Relaxed point defects in ZnBeTe2 (I-42d)

Each is one defect in a periodic cell, named by the atoms that it adds and removes. Nearby atoms may have rearranged, and its site needn't be the most stable one. Unless it was free, the lattice is the bulk crystal's, which may come from another functional.

One Te vacancy (Be16Te31Zn16), relaxed in r2SCAN+rVV10:
63
Lattice="-11.7437 0 0 0 -11.7437 0 17.6156 17.6156 11.6359" pbc="T T T"
Zn -0.047 -5.863 0.043
Be -2.904 -2.889 0.017
Zn -5.834 0.029 0.024
Zn 0.216 0.576 0.564
Te -1.575 -1.391 1.441
Te -7.488 -7.352 1.457
Te -1.575 -7.417 1.468
Te -4.218 -4.404 1.454
Te 1.615 -4.404 1.454
Te -7.488 -1.456 1.452
Te -4.212 1.468 1.454
Zn 0.216 2.36 2.345
Be -2.904 -5.919 2.892
Be 2.878 -5.915 2.914
Zn -5.852 -2.963 2.929
Zn -0.047 -2.945 2.866
Be -2.917 -0.032 2.945
Zn -5.834 2.907 2.885
Be 3.166 -0.288 3.202
Te 1.389 4.364 4.17
Te 4.38 -4.587 4.345
Te -1.424 1.325 4.313
Te -1.46 -4.585 4.353
Te -4.414 -1.316 4.39
Te 1.429 -1.348 4.389
Te 4.411 1.34 4.395
Te -4.407 4.546 4.353
Be 0.019 5.766 5.728
Be -0.028 0.032 5.825
Zn -2.901 2.92 5.778
Zn 2.88 2.987 5.807
Be 5.863 5.863 5.811
Zn -2.932 8.783 5.808
Zn 2.946 8.773 5.838
Be 5.894 0.015 5.869
Te 1.323 7.273 7.237
Te 1.308 1.478 7.282
Te 7.195 1.535 7.308
Te 4.546 4.408 7.274
Te 10.418 4.4 7.271
Te 7.18 7.329 7.263
Te 4.549 10.28 7.281
Te 10.421 10.271 7.264
Be 11.735 2.945 8.734
Zn 8.751 5.821 8.737
Be 5.844 8.776 8.72
Be 11.766 8.793 8.675
Zn 2.94 11.769 8.737
Zn 8.817 11.778 8.706
Be 5.891 3.042 8.816
Zn 2.971 5.888 8.767
Te 10.283 7.467 10.15
Te 13.209 4.262 10.191
Te 4.448 7.483 10.232
Te 13.202 10.124 10.155
Te 7.301 10.156 10.155
Te 4.412 13.392 10.192
Te 10.252 13.395 10.199
Te 7.261 4.444 10.375
Be 9.038 9.096 11.343
Be 14.699 8.839 11.6
Zn 11.763 11.771 11.616
Be 8.75 14.722 11.631
